Relaxed surfaces of Cs3AgO (P63/mmc)

Miller indices refer to the conventional cell with roughly a = 8.0 Å, c = 7.1 Å. A slab's termination, or an adsorbate's site, needn't be the most stable one. Unless it was free, the lattice is the bulk crystal's, which may come from another functional.

A (10-10) slab (4 Ag, 12 Cs and 4 O atoms), relaxed in r2SCAN:
20
Lattice="7.1673 0 0 0 8.0894 0 0 0 28.0561" pbc="T T F"
Cs 1.792 4.045 8.342
Ag 1.792 0 8.489
Cs 5.375 2.098 9.45
Cs 5.375 5.992 9.45
O 3.596 4.045 10.464
O 7.155 4.045 10.464
Cs 1.792 2.171 11.623
Cs 1.792 5.918 11.623
Cs 5.375 4.045 12.651
Ag 5.375 0 12.877
Ag 1.792 4.045 15.18
Cs 1.792 0 15.405
Cs 5.375 1.873 16.433
Cs 5.375 6.216 16.433
O 0.012 0 17.592
O 3.572 0 17.592
Cs 1.792 1.947 18.606
Cs 1.792 6.142 18.606
Ag 5.375 4.045 19.567
Cs 5.375 0 19.714

A (21-30) slab (8 Ag, 24 Cs and 8 O atoms), relaxed in r2SCAN:
40
Lattice="7.1673 0 0 0 21.4026 0 0 0 28.4363" pbc="T T F"
Cs 1.792 16.195 8.249
Cs 5.375 13.846 8.678
Ag 1.792 19.744 9.663
Cs 5.375 17.555 9.906
O 0.001 15.332 10.122
O 3.583 15.332 10.122
Cs 1.792 13.148 10.717
Cs 1.792 2.29 11.005
Ag 5.375 11.088 11.239
Cs 5.375 0.035 11.468
Cs 1.792 16.706 11.919
Ag 1.792 5.914 12.3
Cs 5.375 14.672 12.296
Cs 5.375 3.723 12.543
O 3.594 1.531 12.974
O 7.157 1.531 12.974
Cs 1.792 9.713 13.309
Cs 1.792 20.819 13.388
Cs 5.375 7.782 13.67
Ag 5.375 18.267 13.841
Ag 1.792 13.837 14.595
Cs 1.792 2.919 14.767
Cs 5.375 11.285 15.048
Cs 5.375 0.988 15.128
O 0.01 9.17 15.463
O 3.574 9.17 15.463
Cs 1.792 6.978 15.894
Ag 5.375 4.787 16.137
Cs 1.792 17.432 16.14
Cs 5.375 15.398 16.517
Cs 1.792 10.666 16.969
Ag 1.792 21.016 17.198
Cs 5.375 8.412 17.432
Cs 5.375 18.956 17.72
O 3.585 16.772 18.314
O 7.166 16.772 18.314
Cs 1.792 14.549 18.53
Ag 5.375 12.36 18.774
Cs 1.792 18.258 19.758
Cs 5.375 15.909 20.187

A (11-20) slab (6 Ag, 18 Cs and 6 O atoms), relaxed in r2SCAN:
30
Lattice="7.1673 0 0 0 14.0113 0 0 0 28.2388" pbc="T T F"
Cs 1.792 1.189 8.282
Cs 5.375 12.823 8.282
O 0 0 9.968
O 3.584 0 9.968
Cs 5.375 2.248 10.16
Cs 1.792 11.764 10.16
Ag 1.792 4.383 10.309
Ag 5.375 9.628 10.309
Cs 1.792 1.027 11.986
Cs 5.375 12.984 11.986
Cs 5.375 5.97 12.194
Cs 1.792 8.042 12.194
Ag 5.375 2.275 14.119
Cs 1.792 4.835 14.119
O 0 7.006 14.119
O 3.584 7.006 14.119
Cs 5.375 9.177 14.119
Ag 1.792 11.736 14.119
Cs 5.375 5.97 16.044
Cs 1.792 8.042 16.044
Cs 1.792 1.027 16.253
Cs 5.375 12.984 16.253
Ag 1.792 4.383 17.93
Ag 5.375 9.628 17.93
Cs 5.375 2.248 18.079
Cs 1.792 11.764 18.079
O 0 0 18.27
O 3.584 0 18.27
Cs 1.792 1.189 19.957
Cs 5.375 12.823 19.957

A (10-11) slab (6 Ag, 18 Cs and 6 O atoms), relaxed in r2SCAN with the first 13 atoms held:
30
Lattice="8.0894 0 0 4.0447 10.0224 0 0 0 31.4097" pbc="T T F"
Cs 6.205 5.646 13.2
Cs 9.974 5.646 13.2
O 8.089 7.688 13.674
Cs 6.205 9.73 14.149
Cs 9.974 9.73 14.149
Ag 8.089 3.142 15.762
Cs 4.045 3.031 15.875
O 4.045 0.229 16.179
Cs 8.089 7.448 16.483
Ag 4.045 7.337 16.597
Cs 2.16 0.749 18.21
Cs 5.929 0.749 18.21
O 4.045 2.791 18.684
Cs 8.064 0.361 7.744
O 8.08 2.6 8.767
Cs 1.902 4.453 9.199
Cs 6.177 4.46 9.204
Ag 4.045 7.981 10.751
Cs 8.09 7.973 10.903
O 8.087 5.149 11.125
Cs 8.087 2.268 11.512
Ag 4.044 2.316 11.797
Cs 6.084 4.748 18.934
Cs 2.326 4.872 19.325
Ag 8.106 8.16 20.522
Cs 3.994 7.99 21.02
O 4.614 5.406 21.204
Ag 8.145 2.265 21.304
Cs 4.145 2.556 21.509
Cs 6.674 5.488 22.814
